Relaxed surfaces of AgGaTe2 (I-42d)

Miller indices refer to the conventional cell with roughly a = 6.4 Å, c = 12.2 Å. A slab's termination, or an adsorbate's site, needn't be the most stable one. Unless it was free, the lattice is the bulk crystal's, which may come from another functional.

A (110) slab (4 Ag, 4 Ga and 8 Te atoms), relaxed in RPBE with the first 8 atoms held:
16
Lattice="7.7535 0 0 -2.2861 7.4088 0 0 0 21.4792" pbc="T T F"
Te 0.163 2.848 9.502
Ag 0 0 9.589
Ga 2.734 3.704 9.589
Te 2.794 6.413 9.675
Te 3.937 2.709 11.804
Ga 3.877 0 11.891
Ag -1.143 3.704 11.891
Te -0.98 6.552 11.977
Te -1.295 6.567 6.969
Te 3.967 2.99 7.318
Ag 3.371 0.24 7.826
Ga 6.287 4.201 7.904
Ga 7.43 0.497 13.575
Ag 2.228 3.945 13.653
Te 2.824 6.694 14.161
Te -0.152 2.862 14.51

A (110) slab with O added as an adsorbate (4 Ag, 4 Ga, 1 O and 8 Te atoms), relaxed in RPBE with the first 8 atoms held:
17
Lattice="7.7535 0 0 -2.2861 7.4088 0 0 0 21.4792" pbc="T T F"
Te -1.295 6.567 5.719
Te 3.967 2.99 6.068
Ag 3.371 0.24 6.576
Ga 6.287 4.201 6.654
Ag 0 0 8.339
Te 0.163 2.848 8.252
Ga 2.734 3.704 8.339
Te 2.794 6.413 8.425
Te 3.855 2.707 10.588
Te -0.948 6.401 10.625
Ga 1.546 7.386 10.609
Ag -1.044 3.426 10.846
Ag 1.842 3.729 12.278
Ga -0.049 0.233 12.454
O 4.29 6.231 12.84
Te 2.309 6.405 12.99
Te -0.342 2.529 13.45

A (110) slab with O added as an adsorbate (4 Ag, 4 Ga, 1 O and 8 Te atoms), relaxed in RPBE with the first 8 atoms held:
17
Lattice="7.7535 0 0 -2.2861 7.4088 0 0 0 21.4792" pbc="T T F"
Te -1.295 6.567 5.719
Te 3.967 2.99 6.068
Ag 3.371 0.24 6.576
Ga 6.287 4.201 6.654
Ag 0 0 8.339
Te 0.163 2.848 8.252
Ga 2.734 3.704 8.339
Te 2.794 6.413 8.425
Ag 6.443 3.774 10.467
Te 3.842 2.73 10.597
Ga 3.935 0 10.693
Te -0.946 6.544 10.741
O -0.563 2.27 12.211
Ga 7.49 0.417 12.429
Ag 2.496 3.918 12.825
Te 2.848 6.722 13.009
Te 0.469 2.466 14.019

A (110) slab with CO added as an adsorbate (4 Ag, 1 C, 4 Ga, 1 O and 8 Te atoms), relaxed in RPBE with the first 8 atoms held:
18
Lattice="7.7535 0 0 -2.2861 7.4088 0 0 0 21.4792" pbc="T T F"
Te -1.295 6.567 5.719
Te 3.967 2.99 6.068
Ag 3.371 0.24 6.576
Ga 6.287 4.201 6.654
Ag 0 0 8.339
Te 0.163 2.848 8.252
Ga 2.734 3.704 8.339
Te 2.794 6.413 8.425
Te 3.935 2.709 10.539
Ga 1.578 7.406 10.632
Te -0.975 6.457 10.716
Ag -1.036 3.46 10.825
Ga 7.486 0.463 12.3
Ag 2.65 3.768 12.873
Te 2.858 6.723 12.887
Te 0.034 2.781 13.334
C 3.691 3.262 14.796
O 3.733 3.082 15.925

A (110) slab (4 Ag, 4 Ga and 8 Te atoms), relaxed in RPBE with the first 8 atoms held:
16
Lattice="7.7535 0 0 -2.2861 7.4088 0 0 0 21.4792" pbc="T T F"
Te -1.295 6.567 5.719
Te 3.967 2.99 6.068
Ag 3.371 0.24 6.576
Ga 6.287 4.201 6.654
Ag 0 0 8.339
Te 0.163 2.848 8.252
Ga 2.734 3.704 8.339
Te 2.794 6.413 8.425
Te 3.965 2.707 10.527
Ga 1.568 7.405 10.636
Te -0.983 6.446 10.707
Ag -0.985 3.461 10.877
Ga 7.463 0.406 12.319
Ag 2.266 3.911 12.408
Te 2.817 6.677 12.899
Te -0.011 2.706 13.412
